Relaxed structures from a DFT study of MeOH adsorbed on bare hexagonal La2O3(0001)

They can include metastable forms and reference structures, such as a clean host or a free molecule. Learned potentials proposed many of the starting structures, and made any amorphous part.

A slab (CH4La36O55), relaxed in r2SCAN+rVV10 with the first 45 atoms held:
96
Lattice="11.7859 0 0 -5.893 10.2069 0 0 0 27" pbc="T T F"
O 1.963 1.134 5
O 5.891 1.134 5
O 9.82 1.134 5
O -0.001 4.536 5
O 3.927 4.536 5
O 7.856 4.536 5
O -1.966 7.938 5
O 1.963 7.938 5
O 5.891 7.938 5
La -0.001 2.267 5.603
La 3.928 2.267 5.603
La 7.856 2.267 5.603
La -1.965 5.67 5.603
La 1.963 5.67 5.603
La 5.892 5.67 5.603
La -3.93 9.072 5.603
La -0.001 9.072 5.603
La 3.928 9.072 5.603
O 3.926 0 7.106
O 7.855 0 7.106
O 11.784 0 7.106
O 1.962 3.402 7.106
O 5.891 3.402 7.106
O 9.819 3.402 7.106
O -0.002 6.805 7.106
O 3.926 6.805 7.106
O 7.855 6.805 7.106
La 1.96 1.131 8.585
La 5.888 1.131 8.585
La 9.817 1.131 8.585
La -0.005 4.533 8.585
La 3.924 4.533 8.585
La 7.853 4.533 8.585
La -1.969 7.936 8.585
La 1.96 7.936 8.585
La 5.888 7.936 8.585
O -0.004 2.265 9.241
O 3.924 2.265 9.241
O 7.853 2.265 9.241
O -1.968 5.668 9.241
O 1.96 5.668 9.241
O 5.889 5.668 9.241
O -3.933 9.07 9.241
O -0.004 9.07 9.241
O 3.924 9.07 9.241
O 1.955 1.129 11.01
O 5.896 1.126 11.038
O 9.819 1.136 11.02
O -0.002 4.532 11.028
O 3.924 4.542 11.035
O 7.851 4.533 11.025
O -1.965 7.938 11.033
O 1.952 7.933 11.027
O 5.891 7.933 11.026
La 0 2.261 11.678
La 3.917 2.26 11.681
La 7.859 2.264 11.681
La -1.967 5.666 11.68
La 1.956 5.67 11.689
La 5.891 5.67 11.677
La -3.933 9.078 11.677
La -0.003 9.067 11.694
La 3.919 9.071 11.685
O 3.892 0.026 13.141
O 1.971 3.364 13.143
O 7.904 0.002 13.174
O 5.886 3.403 13.173
O 9.816 3.404 13.162
O -0.016 6.782 13.159
O 3.931 6.839 13.183
O 7.852 6.797 13.167
O 5.881 10.197 13.156
La -0.022 4.525 14.649
La -1.982 7.925 14.65
La 5.906 7.936 14.644
La 1.967 1.135 14.666
La 5.89 1.144 14.658
La 9.819 1.143 14.66
La 3.932 4.525 14.652
La 7.846 4.535 14.671
La 1.939 7.912 14.718
O 1.952 5.628 15.221
O -0.029 9.078 15.189
O -0.002 2.267 15.259
O 3.931 2.268 15.279
O 7.851 2.271 15.271
O -1.976 5.665 15.275
O 5.884 5.672 15.28
O -3.928 9.069 15.26
O 3.995 9.11 15.364
H 3.34 8.601 16.792
O 2.629 8.077 17.264
H 4.08 6.579 17.415
C 3.24 7.01 17.977
H 2.495 6.229 18.128
H 3.608 7.352 18.948

A slab (CH4La36O55), relaxed in r2SCAN+rVV10 with the first 45 atoms held:
96
Lattice="11.7859 0 0 -5.893 10.2069 0 0 0 27" pbc="T T F"
O 1.963 1.134 5
O 5.891 1.134 5
O 9.82 1.134 5
O -0.001 4.536 5
O 3.927 4.536 5
O 7.856 4.536 5
O -1.966 7.938 5
O 1.963 7.938 5
O 5.891 7.938 5
La -0.001 2.267 5.603
La 3.928 2.267 5.603
La 7.856 2.267 5.603
La -1.965 5.67 5.603
La 1.963 5.67 5.603
La 5.892 5.67 5.603
La -3.93 9.072 5.603
La -0.001 9.072 5.603
La 3.928 9.072 5.603
O 3.926 0 7.106
O 7.855 0 7.106
O 11.784 0 7.106
O 1.962 3.402 7.106
O 5.891 3.402 7.106
O 9.819 3.402 7.106
O -0.002 6.805 7.106
O 3.926 6.805 7.106
O 7.855 6.805 7.106
La 1.96 1.131 8.585
La 5.888 1.131 8.585
La 9.817 1.131 8.585
La -0.005 4.533 8.585
La 3.924 4.533 8.585
La 7.853 4.533 8.585
La -1.969 7.936 8.585
La 1.96 7.936 8.585
La 5.888 7.936 8.585
O -0.004 2.265 9.241
O 3.924 2.265 9.241
O 7.853 2.265 9.241
O -1.968 5.668 9.241
O 1.96 5.668 9.241
O 5.889 5.668 9.241
O -3.933 9.07 9.241
O -0.004 9.07 9.241
O 3.924 9.07 9.241
O 1.952 1.128 11.035
O 5.897 1.128 11.038
O 9.815 1.139 11.027
O -0.002 4.531 11.028
O 3.924 4.539 11.009
O 7.853 4.529 11.033
O -1.969 7.938 11.025
O 1.957 7.933 11.021
O 5.892 7.935 11.026
La -0.009 2.268 11.69
La 3.925 2.275 11.681
La 7.856 2.265 11.694
La -1.966 5.667 11.68
La 1.966 5.666 11.678
La 5.882 5.664 11.677
La -3.934 9.067 11.677
La 0 9.065 11.681
La 3.921 9.074 11.685
O 1.996 3.408 13.144
O 5.847 3.413 13.14
O -1.957 3.42 13.159
O -3.929 6.804 13.168
O -0.009 6.801 13.162
O 3.927 6.812 13.156
O -1.973 10.204 13.174
O 1.982 10.158 13.173
O 5.86 10.181 13.183
La -0.005 4.554 14.65
La 7.856 4.551 14.65
La 5.897 7.921 14.644
La 1.971 1.129 14.652
La 5.878 1.123 14.657
La 9.828 1.162 14.717
La 3.925 4.526 14.666
La -1.974 7.941 14.672
La 1.951 7.929 14.661
O 0.026 2.292 15.222
O 7.833 2.283 15.188
O 3.925 2.258 15.279
O -1.97 5.676 15.275
O 1.96 5.665 15.259
O 5.892 5.664 15.26
O -3.94 9.072 15.281
O -0.01 9.069 15.271
O 3.926 8.99 15.364
H 4.039 9.815 16.798
O 10.026 0.488 17.265
H -5.631 10.19 17.426
C 11.254 0.5 17.98
H -0.229 1.537 18.123
H 11.139 0.02 18.957

A slab (CH4La36O55), relaxed in r2SCAN+rVV10 with the first 45 atoms held:
96
Lattice="11.7859 0 0 -5.893 10.2069 0 0 0 27" pbc="T T F"
O 1.963 1.134 5
O 5.891 1.134 5
O 9.82 1.134 5
O -0.001 4.536 5
O 3.927 4.536 5
O 7.856 4.536 5
O -1.966 7.938 5
O 1.963 7.938 5
O 5.891 7.938 5
La -0.001 2.267 5.603
La 3.928 2.267 5.603
La 7.856 2.267 5.603
La -1.965 5.67 5.603
La 1.963 5.67 5.603
La 5.892 5.67 5.603
La -3.93 9.072 5.603
La -0.001 9.072 5.603
La 3.928 9.072 5.603
O 3.926 0 7.106
O 7.855 0 7.106
O 11.784 0 7.106
O 1.962 3.402 7.106
O 5.891 3.402 7.106
O 9.819 3.402 7.106
O -0.002 6.805 7.106
O 3.926 6.805 7.106
O 7.855 6.805 7.106
La 1.96 1.131 8.585
La 5.888 1.131 8.585
La 9.817 1.131 8.585
La -0.005 4.533 8.585
La 3.924 4.533 8.585
La 7.853 4.533 8.585
La -1.969 7.936 8.585
La 1.96 7.936 8.585
La 5.888 7.936 8.585
O -0.004 2.265 9.241
O 3.924 2.265 9.241
O 7.853 2.265 9.241
O -1.968 5.668 9.241
O 1.96 5.668 9.241
O 5.889 5.668 9.241
O -3.933 9.07 9.241
O -0.004 9.07 9.241
O 3.924 9.07 9.241
O 1.962 1.131 11.026
O 5.889 1.139 11.035
O 9.815 1.13 11.028
O -0.008 4.535 11.033
O 3.922 4.531 11.025
O 7.861 4.531 11.027
O -1.976 7.93 11.038
O 1.965 7.934 11.01
O 5.887 7.94 11.02
La -0.006 2.263 11.68
La 3.922 2.267 11.677
La 7.857 2.268 11.69
La -1.97 5.665 11.694
La 1.96 5.675 11.677
La 5.894 5.668 11.685
La -3.94 9.069 11.681
La 0.003 9.065 11.681
La 3.92 9.066 11.679
O 0.028 6.83 13.14
O 1.95 10.168 13.144
O 3.927 0.001 13.174
O 11.783 0.001 13.162
O 1.961 3.395 13.168
O 5.883 3.436 13.182
O 9.829 3.379 13.159
O 3.932 6.794 13.156
O 7.802 6.806 13.173
La 9.835 1.122 14.649
La 0.01 4.522 14.649
La 3.907 4.534 14.645
La 1.967 1.133 14.672
La 5.881 1.122 14.652
La 7.875 4.509 14.718
La -1.97 7.949 14.657
La 1.953 7.939 14.666
La 5.887 7.947 14.661
O 7.862 2.226 15.221
O -1.943 5.676 15.188
O 0.004 2.262 15.275
O 3.929 2.269 15.281
O 1.955 5.667 15.26
O -3.931 9.075 15.271
O -0.011 9.072 15.28
O 3.922 9.071 15.259
O 5.818 5.706 15.365
H 6.474 5.196 16.793
O 7.189 4.674 17.263
H 5.744 3.171 17.421
C 6.585 3.605 17.979
H 7.334 2.827 18.126
H 6.221 3.946 18.952

A slab (CH4La36O55), relaxed in r2SCAN+rVV10 with the first 45 atoms held:
96
Lattice="11.7859 0 0 -5.893 10.2069 0 0 0 27" pbc="T T F"
O 1.963 1.134 5
O 5.891 1.134 5
O 9.82 1.134 5
O -0.001 4.536 5
O 3.927 4.536 5
O 7.856 4.536 5
O -1.966 7.938 5
O 1.963 7.938 5
O 5.891 7.938 5
La -0.001 2.267 5.603
La 3.928 2.267 5.603
La 7.856 2.267 5.603
La -1.965 5.67 5.603
La 1.963 5.67 5.603
La 5.892 5.67 5.603
La -3.93 9.072 5.603
La -0.001 9.072 5.603
La 3.928 9.072 5.603
O 3.926 0 7.106
O 7.855 0 7.106
O 11.784 0 7.106
O 1.962 3.402 7.106
O 5.891 3.402 7.106
O 9.819 3.402 7.106
O -0.002 6.805 7.106
O 3.926 6.805 7.106
O 7.855 6.805 7.106
La 1.96 1.131 8.585
La 5.888 1.131 8.585
La 9.817 1.131 8.585
La -0.005 4.533 8.585
La 3.924 4.533 8.585
La 7.853 4.533 8.585
La -1.969 7.936 8.585
La 1.96 7.936 8.585
La 5.888 7.936 8.585
O -0.004 2.265 9.241
O 3.924 2.265 9.241
O 7.853 2.265 9.241
O -1.968 5.668 9.241
O 1.96 5.668 9.241
O 5.889 5.668 9.241
O -3.933 9.07 9.241
O -0.004 9.07 9.241
O 3.924 9.07 9.241
O 5.88 1.08 10.983
O 9.842 1.15 11.025
O -0.008 4.521 11.045
O 1.929 7.943 10.982
O -1.942 7.963 10.99
O 1.933 1.135 11.054
O 7.845 4.547 11.084
O 3.953 4.568 11.082
O 5.886 7.895 11.069
La 7.815 2.231 11.661
La 0.001 2.27 11.664
La 3.946 2.265 11.706
La -1.963 5.72 11.669
La 1.954 5.695 11.687
La -3.923 9.05 11.688
La 0.009 9.06 11.691
La 3.897 9.066 11.685
La 5.907 5.658 11.751
O 5.915 3.094 13.085
O -3.73 6.95 13.102
O 3.869 0.033 13.209
O 7.941 0.008 13.185
O 2.021 3.446 13.199
O 9.775 3.391 13.213
O 0.011 6.795 13.157
O 3.685 7.005 13.222
O 5.767 10.083 13.254
O 5.953 5.603 14.519
La 9.803 1.219 14.61
La -0.041 4.528 14.634
La 7.948 4.472 14.57
La 1.989 1.13 14.701
La 5.881 1.167 14.704
La 3.825 4.594 14.738
La -1.995 7.944 14.686
La 5.874 7.933 14.679
La 1.944 7.859 14.772
O 0.008 2.263 15.212
O -0.003 9.066 15.238
O 3.907 2.311 15.347
O 7.857 2.292 15.329
O 1.82 5.619 15.326
O -1.986 5.671 15.293
O -3.974 9.057 15.335
O 3.864 9.313 15.669
O 4.235 6.923 16.339
H 3.96 8.659 16.391
H 5.202 5.274 17.17
C 4.366 5.985 17.356
H 3.441 5.39 17.486
H 4.578 6.437 18.334

A slab (CH4La36O55), relaxed in r2SCAN+rVV10 with the first 45 atoms held:
96
Lattice="11.7859 0 0 -5.893 10.2069 0 0 0 27" pbc="T T F"
O 1.963 1.134 5
O 5.891 1.134 5
O 9.82 1.134 5
O -0.001 4.536 5
O 3.927 4.536 5
O 7.856 4.536 5
O -1.966 7.938 5
O 1.963 7.938 5
O 5.891 7.938 5
La -0.001 2.267 5.603
La 3.928 2.267 5.603
La 7.856 2.267 5.603
La -1.965 5.67 5.603
La 1.963 5.67 5.603
La 5.892 5.67 5.603
La -3.93 9.072 5.603
La -0.001 9.072 5.603
La 3.928 9.072 5.603
O 3.926 0 7.106
O 7.855 0 7.106
O 11.784 0 7.106
O 1.962 3.402 7.106
O 5.891 3.402 7.106
O 9.819 3.402 7.106
O -0.002 6.805 7.106
O 3.926 6.805 7.106
O 7.855 6.805 7.106
La 1.96 1.131 8.585
La 5.888 1.131 8.585
La 9.817 1.131 8.585
La -0.005 4.533 8.585
La 3.924 4.533 8.585
La 7.853 4.533 8.585
La -1.969 7.936 8.585
La 1.96 7.936 8.585
La 5.888 7.936 8.585
O -0.004 2.265 9.241
O 3.924 2.265 9.241
O 7.853 2.265 9.241
O -1.968 5.668 9.241
O 1.96 5.668 9.241
O 5.889 5.668 9.241
O -3.933 9.07 9.241
O -0.004 9.07 9.241
O 3.924 9.07 9.241
O 1.961 1.13 11.026
O 5.889 1.129 11.031
O 9.816 1.131 11.024
O -0.004 4.535 11.025
O 3.923 4.533 11.024
O 7.856 4.532 11.027
O -1.967 7.937 11.028
O 1.959 7.937 11.03
O 5.889 7.938 11.026
La -0.004 2.265 11.684
La 3.923 2.268 11.682
La 7.855 2.266 11.683
La -1.968 5.667 11.682
La 1.961 5.665 11.682
La 5.888 5.667 11.683
La -3.934 9.07 11.682
La -0.005 9.069 11.682
La 3.926 9.071 11.683
O -0.005 0.009 13.165
O 3.917 0 13.162
O 7.863 0.002 13.164
O -1.957 3.392 13.164
O 1.955 3.397 13.158
O 5.887 3.407 13.156
O -0.007 6.793 13.162
O 3.93 6.798 13.157
O 7.848 6.799 13.158
La 1.978 1.12 14.66
La 5.888 1.131 14.658
La 9.802 1.123 14.669
La 3.926 4.534 14.666
La 7.85 4.537 14.662
La -0.005 4.553 14.662
La -1.969 7.935 14.662
La 1.961 7.936 14.659
La 5.889 7.932 14.663
O -0.003 9.07 15.249
O 0.008 2.27 15.29
O 3.928 2.264 15.251
O 7.846 2.267 15.251
O -1.971 5.67 15.253
O 1.961 5.672 15.25
O 5.889 5.668 15.264
O -3.931 9.066 15.253
O 3.923 9.065 15.255
H -0.025 2.279 16.995
H 9.515 2.037 17.547
H 10.414 0.482 17.574
C 10.347 1.489 18.023
O -0.222 2.193 17.957
H 10.079 1.352 19.071

A slab (CH4La36O55), relaxed in r2SCAN+rVV10 with the first 45 atoms held:
96
Lattice="11.7859 0 0 -5.893 10.2069 0 0 0 27" pbc="T T F"
O 1.963 1.134 5
O 5.891 1.134 5
O 9.82 1.134 5
O -0.001 4.536 5
O 3.927 4.536 5
O 7.856 4.536 5
O -1.966 7.938 5
O 1.963 7.938 5
O 5.891 7.938 5
La -0.001 2.267 5.603
La 3.928 2.267 5.603
La 7.856 2.267 5.603
La -1.965 5.67 5.603
La 1.963 5.67 5.603
La 5.892 5.67 5.603
La -3.93 9.072 5.603
La -0.001 9.072 5.603
La 3.928 9.072 5.603
O 3.926 0 7.106
O 7.855 0 7.106
O 11.784 0 7.106
O 1.962 3.402 7.106
O 5.891 3.402 7.106
O 9.819 3.402 7.106
O -0.002 6.805 7.106
O 3.926 6.805 7.106
O 7.855 6.805 7.106
La 1.96 1.131 8.585
La 5.888 1.131 8.585
La 9.817 1.131 8.585
La -0.005 4.533 8.585
La 3.924 4.533 8.585
La 7.853 4.533 8.585
La -1.969 7.936 8.585
La 1.96 7.936 8.585
La 5.888 7.936 8.585
O -0.004 2.265 9.241
O 3.924 2.265 9.241
O 7.853 2.265 9.241
O -1.968 5.668 9.241
O 1.96 5.668 9.241
O 5.889 5.668 9.241
O -3.933 9.07 9.241
O -0.004 9.07 9.241
O 3.924 9.07 9.241
O 1.984 1.15 11.026
O 9.809 1.08 10.983
O 3.921 4.521 11.044
O 5.857 7.943 10.981
O 1.987 7.963 10.991
O 5.861 1.135 11.053
O -0.013 4.547 11.084
O 7.881 4.568 11.083
O -1.971 7.895 11.069
La -0.043 2.231 11.661
La 3.93 2.27 11.664
La 7.874 2.264 11.706
La 1.966 5.72 11.669
La 5.883 5.695 11.687
La -3.961 9.066 11.685
La 0.005 9.05 11.688
La 3.937 9.06 11.692
La -1.95 5.659 11.751
O 9.843 3.094 13.086
O 0.199 6.95 13.102
O 0.084 0.007 13.185
O 7.796 0.033 13.209
O 1.918 3.392 13.213
O 5.949 3.446 13.199
O 3.94 6.795 13.158
O 7.614 7.005 13.222
O -2.09 10.084 13.254
O -1.905 5.603 14.522
La 1.946 1.22 14.61
La 0.091 4.472 14.571
La 3.888 4.529 14.635
La 5.917 1.13 14.701
La 9.809 1.167 14.705
La 7.753 4.592 14.737
La -1.985 7.933 14.681
La 1.933 7.944 14.687
La 5.872 7.86 14.772
O 3.936 2.263 15.212
O 3.925 9.066 15.239
O -0.001 2.292 15.328
O 7.835 2.311 15.348
O 5.75 5.619 15.326
O 1.942 5.671 15.294
O -0.047 9.057 15.335
O -3.994 9.315 15.67
O -3.624 6.926 16.34
H -3.898 8.662 16.393
H -2.664 5.269 17.158
C 8.29 5.982 17.352
H 7.363 5.392 17.483
H -3.277 6.428 18.332
